Relaxed structures: P-4m2 CdZnTe2(100) [zincblende (110)] on I-42d CuInS2(110)

3 cells of CdZnTe2(100) on 2 of CuInS2(110), with [011] along [1-10]; the film is strained by +2.1% and −0.3% in the plane and −0.4% along its normal. The learned potential PET-MAD placed the film on the substrate, for up to three pairs of terminations. DFT then relaxed up to 6 Å on each side of the interface, with the rest of the substrate held and the rest of the film rigid, and the same atoms of each slab alone.

The interface (15 Cd, 24 Cu, 24 In, 48 S, 30 Te and 15 Zn atoms), relaxed in r2SCAN+rVV10:
156
Lattice="4.4591 6.3681 0 -9.0945 6.3681 0 0 0 57.6" pbc="T T F"
S 1.046 3.769 6.714
S -1.272 10.137 6.714
S -1.075 0.843 6.838
S -3.393 7.211 6.838
In -5.427 5.997 7.446
In 1.35 5.997 7.446
Cu -0.854 2.984 7.514
Cu -3.172 9.352 7.514
Cu -4.719 3.312 8.696
Cu 2.058 3.312 8.696
S -2.435 3.916 8.783
S -4.753 10.284 8.783
In -9.027 6.399 8.863
In -2.251 6.399 8.863
S -6.765 7.344 9.003
S 0.012 7.344 9.003
S -5.639 4.064 10.689
S 1.138 4.064 10.689
In -1.183 3.179 10.798
Cu -5.688 6.367 10.798
Cu 1.089 6.367 10.798
In -3.501 9.547 10.798
S -3.504 7.072 10.923
S 3.273 7.072 10.923
S -6.908 7.072 12.635
S -0.131 7.072 12.635
Cu 0 0 12.748
In -4.547 3.184 12.748
In 2.229 3.184 12.748
Cu -2.318 6.368 12.748
S -2.231 4.072 12.86
S -4.549 10.441 12.86
S -1.072 0.888 14.578
S -3.39 7.256 14.578
Cu -1.159 3.184 14.691
In -5.706 6.368 14.691
In 1.071 6.368 14.691
Cu -3.477 9.552 14.691
S 1.028 3.888 14.804
S -1.29 10.256 14.804
S -2.36 3.888 16.522
S -4.678 10.256 16.522
In 0 0 16.634
Cu -4.547 3.184 16.634
Cu 2.23 3.184 16.634
In -2.318 6.368 16.634
S -6.778 7.256 16.747
S -0.001 7.257 16.747
S -5.619 4.072 18.465
S 1.157 4.073 18.465
In -1.159 3.184 18.578
Cu -5.706 6.368 18.578
Cu 1.071 6.368 18.578
In -3.477 9.552 18.578
S -3.519 7.072 18.691
S 3.257 7.072 18.691
S -6.908 7.072 20.409
S -0.131 7.072 20.409
Cu 0 0 20.521
In -4.547 3.184 20.521
In 2.23 3.184 20.521
Cu -2.318 6.368 20.521
S -2.231 4.072 20.634
S -4.549 10.441 20.634
S -1.072 0.888 22.352
S -3.39 7.256 22.352
Cu -1.159 3.184 22.465
In -5.706 6.368 22.465
In 1.071 6.368 22.465
Cu -3.477 9.552 22.465
S 1.028 3.888 22.578
S -1.29 10.256 22.578
S -4.791 10.295 24.172
S -2.326 3.844 24.265
In -0.024 0.019 24.411
Cu -4.505 3.158 24.387
In -2.32 6.307 24.386
Cu 2.133 3.199 24.508
S -6.804 7.264 24.55
S -0.004 7.225 24.565
In -3.418 9.532 26.048
S -5.607 4.099 26.176
In -1.134 3.186 26.36
S 1.198 4.069 26.433
S -3.632 7.101 26.358
Cu -5.898 6.373 26.51
Cu 0.979 6.358 26.487
S 3.222 7.078 26.488
Cu -8.606 6.292 27.683
Cu -2.005 6.388 27.698
S -2.46 4.23 28.109
S -4.268 10.435 28.133
In -0.223 9.559 28.299
S -0.06 7.101 28.416
S -6.754 7.167 28.509
In -6.595 9.634 28.468
Cd -8.068 5.918 30.48
Te -5.768 4.18 30.785
Cd 0.564 6.221 30.769
Te -1.091 4 31.034
Te 2.948 4.578 30.999
Cd -3.353 5.48 31.334
Te -8.061 7.536 32.911
Te -3.617 7.763 32.909
Zn -5.98 9.156 32.992
Te 0.976 7.759 33.061
Zn -1.293 9.093 33.051
Zn -1.108 2.757 33.246
Te -5.796 4.243 35.229
Cd -8.06 5.916 35.21
Cd 0.974 5.934 35.196
Cd -3.579 6.005 35.156
Te -5.87 10.587 35.229
Te -1.302 4.292 35.342
Zn -1.268 2.737 37.432
Te -8.1 7.666 37.431
Te -3.582 7.666 37.431
Te 0.936 7.666 37.431
Zn -5.845 9.105 37.432
Zn -1.327 9.105 37.432
Te -5.803 4.218 39.637
Te -1.286 4.218 39.637
Cd -8.065 5.915 39.639
Cd -3.547 5.915 39.639
Cd 0.971 5.915 39.639
Te -5.862 10.586 39.637
Zn -1.268 2.737 41.845
Te -8.1 7.666 41.845
Te -3.582 7.666 41.845
Te 0.936 7.666 41.845
Zn -5.845 9.105 41.845
Zn -1.327 9.105 41.845
Te -5.803 4.218 44.051
Te -1.286 4.218 44.051
Cd -8.065 5.915 44.053
Cd -3.547 5.915 44.053
Cd 0.971 5.915 44.053
Te -5.862 10.586 44.051
Zn -1.268 2.737 46.259
Te -8.1 7.666 46.258
Te -3.582 7.666 46.258
Te 0.936 7.666 46.258
Zn -5.845 9.105 46.259
Zn -1.327 9.105 46.259
Te -5.799 4.28 48.408
Te -1.281 4.28 48.408
Te -5.858 10.648 48.408
Cd -8.062 5.995 48.565
Cd -3.545 5.995 48.565
Cd 0.973 5.995 48.565
Zn -1.256 2.322 50.122
Zn -5.833 8.69 50.122
Zn -1.315 8.69 50.122
Te -8.092 7.584 50.891
Te -3.574 7.584 50.891
Te 0.944 7.584 50.891

The strained slab of P-4m2 CdZnTe2(100) [zincblende (110)] alone (15 Cd, 30 Te and 15 Zn atoms), relaxed in r2SCAN+rVV10:
60
Lattice="4.4591 6.3681 0 -9.0945 6.3681 0 0 0 33.6" pbc="T T F"
Te -1.282 4.026 6.701
Te -5.859 10.395 6.701
Te -1.342 10.396 6.702
Cd -3.541 5.438 7.415
Cd 0.978 5.439 7.413
Cd -3.6 11.809 7.411
Zn -1.274 2.745 8.982
Te -8.103 7.666 9.049
Zn -5.849 9.114 8.982
Zn -1.333 9.114 8.982
Te -3.585 7.664 9.051
Te 0.931 7.665 9.051
Te -5.798 4.21 11.225
Te -1.279 4.21 11.224
Te -5.855 10.578 11.224
Cd -8.055 5.91 11.267
Cd -3.537 5.909 11.269
Cd 0.981 5.909 11.269
Zn -1.27 2.748 13.44
Te -8.102 7.676 13.439
Te -3.584 7.676 13.439
Te 0.934 7.677 13.439
Zn -5.846 9.116 13.44
Zn -1.328 9.116 13.44
Te -5.805 4.228 15.646
Te -1.287 4.228 15.646
Cd -8.067 5.926 15.647
Cd -3.549 5.926 15.647
Cd 0.969 5.926 15.647
Te -5.864 10.596 15.646
Zn -1.27 2.748 17.853
Te -8.102 7.676 17.853
Te -3.584 7.676 17.853
Te 0.934 7.677 17.853
Zn -5.846 9.116 17.853
Zn -1.328 9.116 17.853
Te -5.805 4.228 20.059
Te -1.287 4.228 20.059
Cd -8.067 5.926 20.061
Cd -3.549 5.926 20.061
Cd 0.969 5.926 20.061
Te -5.864 10.596 20.059
Zn -1.27 2.748 22.267
Te -8.102 7.676 22.267
Te -3.584 7.676 22.267
Te 0.934 7.677 22.267
Zn -5.846 9.116 22.267
Zn -1.328 9.116 22.267
Te -5.801 4.291 24.416
Te -1.283 4.291 24.416
Te -5.86 10.659 24.416
Cd -8.064 6.006 24.573
Cd -3.546 6.006 24.573
Cd 0.972 6.006 24.573
Zn -1.258 2.332 26.13
Zn -5.835 8.7 26.13
Zn -1.317 8.7 26.13
Te -8.094 7.595 26.899
Te -3.576 7.595 26.899
Te 0.942 7.595 26.899

The interface (15 Cd, 24 Cu, 24 In, 48 S, 30 Te and 15 Zn atoms), relaxed in r2SCAN+rVV10:
156
Lattice="4.4591 6.3681 0 -9.0945 6.3681 0 0 0 57.6" pbc="T T F"
S 1.046 3.769 6.806
S -1.272 10.137 6.806
S -1.075 0.843 6.93
S -3.393 7.211 6.93
In -5.427 5.997 7.538
In 1.35 5.997 7.538
Cu -0.854 2.984 7.606
Cu -3.172 9.352 7.606
Cu -4.719 3.312 8.788
Cu 2.058 3.312 8.788
S -2.435 3.916 8.875
S -4.753 10.284 8.875
In -9.027 6.399 8.955
In -2.251 6.399 8.955
S -6.765 7.344 9.095
S 0.012 7.344 9.095
S -5.639 4.064 10.781
S 1.138 4.064 10.781
In -1.183 3.179 10.89
Cu -5.688 6.367 10.89
Cu 1.089 6.367 10.89
In -3.501 9.547 10.89
S -3.504 7.072 11.015
S 3.273 7.072 11.015
S -6.908 7.072 12.727
S -0.131 7.072 12.727
Cu 0 0 12.839
In -4.547 3.184 12.839
In 2.229 3.184 12.839
Cu -2.318 6.368 12.839
S -2.231 4.072 12.952
S -4.549 10.441 12.952
S -1.072 0.888 14.67
S -3.39 7.256 14.67
Cu -1.159 3.184 14.783
In -5.706 6.368 14.783
In 1.071 6.368 14.783
Cu -3.477 9.552 14.783
S 1.028 3.888 14.896
S -1.29 10.256 14.896
S -2.36 3.888 16.614
S -4.678 10.256 16.614
In 0 0 16.727
Cu -4.547 3.184 16.727
Cu 2.23 3.184 16.727
In -2.318 6.368 16.727
S -6.778 7.256 16.839
S -0.001 7.257 16.839
S -5.619 4.072 18.557
S 1.157 4.073 18.557
In -1.159 3.184 18.67
Cu -5.706 6.368 18.67
Cu 1.071 6.368 18.67
In -3.477 9.552 18.67
S -3.519 7.072 18.783
S 3.257 7.072 18.783
S -6.908 7.072 20.501
S -0.131 7.072 20.501
Cu 0 0 20.614
In -4.547 3.184 20.614
In 2.23 3.184 20.614
Cu -2.318 6.368 20.614
S -2.231 4.072 20.726
S -4.549 10.441 20.726
S -1.072 0.888 22.444
S -3.39 7.256 22.444
Cu -1.159 3.184 22.557
In -5.706 6.368 22.557
In 1.071 6.368 22.557
Cu -3.477 9.552 22.557
S 1.028 3.888 22.67
S -1.29 10.256 22.67
S -2.433 3.883 24.299
S -4.677 10.215 24.321
In -2.328 6.345 24.487
Cu -6.851 9.532 24.487
In -4.651 12.675 24.489
Cu -0.159 9.559 24.565
S -6.799 7.24 24.66
S -0.026 7.263 24.653
In -1.072 3.122 26.201
S 1.165 4.155 26.266
In -3.44 9.487 26.35
S -5.615 4.137 26.416
S 3.18 7.055 26.513
Cu -5.86 6.43 26.643
S -3.557 7.022 26.552
Cu 0.856 6.423 26.665
Cu -8.709 6.307 27.826
Cu -1.887 6.219 27.854
S -4.615 10.483 28.205
S -1.93 3.997 28.288
In 2.172 3.309 28.369
In -4.354 3.445 28.469
S -6.844 7.214 28.595
S -0.119 7.326 28.603
Zn -1.208 6.228 30.448
Te 0.993 4.59 30.703
Te -3.975 5.121 30.752
Zn -6.281 6.489 30.807
Te -3.695 11.131 31.198
Zn 3.143 5.845 31.524
Te -1.428 7.594 32.847
Cd -3.886 3.219 32.874
Te -1.554 1.525 33.086
Cd 0.831 3.011 33.062
Te -5.976 7.813 33.099
Cd -3.625 9.334 33.259
Te -3.748 4.821 35.202
Te 0.781 4.825 35.218
Zn -6.008 6.263 35.239
Zn -1.472 6.263 35.193
Zn 3.009 6.299 35.236
Te -3.805 11.235 35.324
Te -1.44 1.385 37.438
Cd -3.702 3.083 37.44
Cd 0.816 3.083 37.44
Te -6.017 7.754 37.438
Te -1.499 7.754 37.438
Cd -3.761 9.451 37.44
Te -3.737 4.834 39.646
Te 0.781 4.834 39.646
Zn -5.999 6.273 39.646
Zn -1.481 6.273 39.646
Zn 3.037 6.273 39.646
Te -3.796 11.202 39.646
Te -1.44 1.385 41.852
Cd -3.702 3.083 41.854
Cd 0.816 3.083 41.854
Te -6.017 7.754 41.852
Te -1.499 7.754 41.852
Cd -3.761 9.451 41.854
Te -3.737 4.834 44.06
Te 0.781 4.834 44.06
Zn -5.999 6.273 44.06
Zn -1.481 6.273 44.06
Zn 3.037 6.273 44.06
Te -3.796 11.202 44.06
Te -1.44 1.385 46.266
Cd -3.702 3.083 46.268
Cd 0.816 3.083 46.268
Te -6.017 7.754 46.266
Te -1.499 7.754 46.266
Cd -3.761 9.451 46.268
Te -3.74 4.851 48.466
Te 0.778 4.851 48.466
Zn -6.006 6.306 48.516
Zn -1.488 6.306 48.516
Zn 3.03 6.306 48.516
Te -3.799 11.219 48.466
Cd -3.7 2.623 50.099
Cd 0.818 2.623 50.099
Cd -3.759 8.991 50.099
Te -1.443 1.21 50.802
Te -6.02 7.578 50.802
Te -1.502 7.578 50.802

The strained slab of P-4m2 CdZnTe2(100) [zincblende (110)] alone (15 Cd, 30 Te and 15 Zn atoms), relaxed in r2SCAN+rVV10:
60
Lattice="4.4591 6.3681 0 -9.0945 6.3681 0 0 0 33.6" pbc="T T F"
Te -3.734 4.716 6.7
Te 0.783 4.714 6.699
Te -3.792 11.082 6.701
Zn -5.994 5.816 7.48
Zn -1.476 5.819 7.48
Zn 3.042 5.817 7.479
Cd -3.701 3.104 9.007
Cd 0.816 3.104 9.008
Cd -3.762 9.471 9.009
Te -1.44 1.401 9.201
Te -6.017 7.769 9.202
Te -1.5 7.77 9.203
Te -3.738 4.8 11.305
Te 0.779 4.799 11.305
Te -3.798 11.168 11.305
Zn -6.002 6.239 11.376
Zn -1.484 6.24 11.377
Zn 3.034 6.24 11.376
Te -1.441 1.385 13.537
Cd -3.703 3.082 13.539
Cd 0.815 3.082 13.539
Te -6.018 7.753 13.537
Te -1.5 7.753 13.537
Cd -3.762 9.45 13.539
Te -3.738 4.833 15.745
Te 0.78 4.833 15.745
Zn -6 6.272 15.745
Zn -1.482 6.272 15.745
Zn 3.035 6.272 15.745
Te -3.797 11.201 15.745
Te -1.441 1.385 17.951
Cd -3.703 3.082 17.953
Cd 0.815 3.082 17.953
Te -6.018 7.753 17.951
Te -1.5 7.753 17.951
Cd -3.762 9.45 17.953
Te -3.738 4.833 20.159
Te 0.78 4.833 20.159
Zn -6 6.272 20.159
Zn -1.482 6.272 20.159
Zn 3.035 6.272 20.159
Te -3.797 11.201 20.159
Te -1.441 1.385 22.365
Cd -3.703 3.082 22.367
Cd 0.815 3.082 22.367
Te -6.018 7.753 22.365
Te -1.5 7.753 22.365
Cd -3.762 9.45 22.367
Te -3.741 4.85 24.565
Te 0.776 4.85 24.565
Zn -6.007 6.304 24.615
Zn -1.489 6.305 24.615
Zn 3.029 6.305 24.615
Te -3.8 11.218 24.565
Cd -3.701 2.622 26.198
Cd 0.817 2.622 26.198
Cd -3.76 8.99 26.198
Te -1.444 1.209 26.901
Te -6.021 7.577 26.901
Te -1.503 7.577 26.901
